Relaxed surfaces of V4SbTe3 (P63/mmc)

Miller indices refer to the conventional cell with roughly a = 8.4 Å, c = 5.8 Å. A slab's termination, or an adsorbate's site, needn't be the most stable one. Unless it was free, the lattice is the bulk crystal's, which may come from another functional.

A (20-21) slab (8 Sb, 24 Te and 32 V atoms, net moment 4 μB), relaxed in r2SCAN+rVV10 with the first 28 atoms held:
64
Lattice="8.3534 0 0 4.1767 13.6939 0 0 0 26.8447" pbc="T T F"
Sb 4.177 2.428 11.631
Te 8.353 2.421 11.642
Te 6.254 9.278 11.625
Te 10.453 9.278 11.625
V 2.088 0.557 11.887
V 6.265 0.557 11.887
V 4.177 7.404 11.887
V 8.353 7.404 11.887
Te 2.099 5.53 12.148
Te 6.254 5.53 12.148
Sb 4.177 12.38 12.143
Te 8.353 12.387 12.132
V 2.088 3.025 13.422
V 6.265 3.025 13.422
V 4.177 9.872 13.422
V 8.353 9.872 13.422
Te 2.077 0.521 14.697
Te 6.276 0.521 14.697
Sb 4.177 7.364 14.702
Te 8.353 7.357 14.713
V 2.088 5.493 14.958
V 6.265 5.493 14.958
V 4.177 12.34 14.958
V 8.353 12.34 14.958
Te 4.177 3.629 15.203
Sb 8.353 3.622 15.214
Te 6.254 10.466 15.219
Te 10.453 10.466 15.219
Te 2.069 4.402 8.433
Te 6.278 4.515 8.474
Sb 8.33 11.119 8.539
Te 4.173 11.388 8.466
Te 2.308 0.67 8.931
Te 6.055 0.682 8.906
V 8.348 2.584 8.891
Sb 3.952 7.537 8.894
Te 8.497 7.671 8.892
V 6.159 9.432 8.903
V 10.496 9.542 8.949
V 4.181 2.698 8.951
V 8.354 0.145 10.016
V 6.222 6.997 9.963
V 4.125 5.028 10.299
V 8.399 5.006 10.296
V 6.293 11.836 10.301
V 10.4 11.869 10.306
V 4.218 1.015 16.548
V 8.298 1.058 16.53
V 6.187 7.877 16.556
V 10.504 7.854 16.556
V 8.348 5.907 16.887
V 6.172 12.74 16.884
V 4.174 3.341 17.881
Te 6.048 5.349 17.925
V 10.353 10.195 17.904
V 6.303 10.317 17.948
Sb 3.942 12.126 17.931
Te 8.503 12.198 17.938
V 8.357 3.46 17.958
Te 2.288 5.343 17.951
Sb 8.329 8.397 18.284
Te 2.065 1.522 18.363
Te 6.298 1.629 18.409
Te 4.175 8.603 18.378

A (20-21) slab (8 Sb, 24 Te and 32 V atoms, net moment 2.7 μB), relaxed in r2SCAN+rVV10 with the first 32 atoms held:
64
Lattice="8.3534 0 0 4.1767 13.6939 0 0 0 25.5705" pbc="T T F"
V 2.088 3.025 10.351
V 6.265 3.025 10.351
V 4.177 9.872 10.351
V 8.353 9.872 10.351
Te 2.077 0.521 11.625
Te 6.276 0.521 11.625
Sb 4.177 7.364 11.631
Te 8.353 7.357 11.642
V 2.088 5.493 11.887
V 6.265 5.493 11.887
V 4.177 12.34 11.887
V 8.353 12.34 11.887
Te 4.177 3.629 12.132
Sb 8.353 3.622 12.143
Te 6.254 10.466 12.148
Te 10.453 10.466 12.148
V 4.177 1.114 13.422
V 8.353 1.114 13.422
V 6.265 7.961 13.422
V 10.442 7.961 13.422
Te 2.077 5.457 14.697
Te 6.276 5.457 14.697
Sb 4.177 12.3 14.702
Te 8.353 12.294 14.713
V 4.177 3.582 14.958
V 8.353 3.582 14.958
V 6.265 10.429 14.958
V 10.442 10.429 14.958
Te 2.077 1.708 15.219
Te 6.276 1.708 15.219
Te 4.177 8.565 15.203
Sb 8.353 8.558 15.214
V 4.177 4.812 7.509
V 8.353 4.827 7.496
V 6.211 11.688 7.504
V 10.496 11.688 7.504
Sb 4.177 2.331 8.446
Te 6.271 9.172 8.437
Te 10.435 9.172 8.437
Te 8.353 2.329 8.481
V 2.105 0.595 8.888
V 6.248 0.595 8.888
V 4.177 7.425 8.899
V 8.353 7.419 8.896
Te 2.092 5.531 9.04
Te 6.262 5.531 9.04
Sb 4.177 12.414 9.045
Te 8.353 12.366 9.007
V 8.353 6.1 16.521
V 6.25 12.926 16.535
V 10.456 12.926 16.535
V 4.177 6.058 16.564
Te 4.177 3.455 17.817
Sb 8.353 3.681 17.785
V 8.353 8.625 17.823
Te 6.284 10.462 17.791
Te 10.422 10.462 17.791
V 1.898 1.731 17.883
V 6.455 1.731 17.883
V 4.177 8.616 17.903
Sb 4.177 0.201 18.137
Te 6.299 6.809 18.321
Te 10.408 6.809 18.321
Te 4.177 13.524 18.377
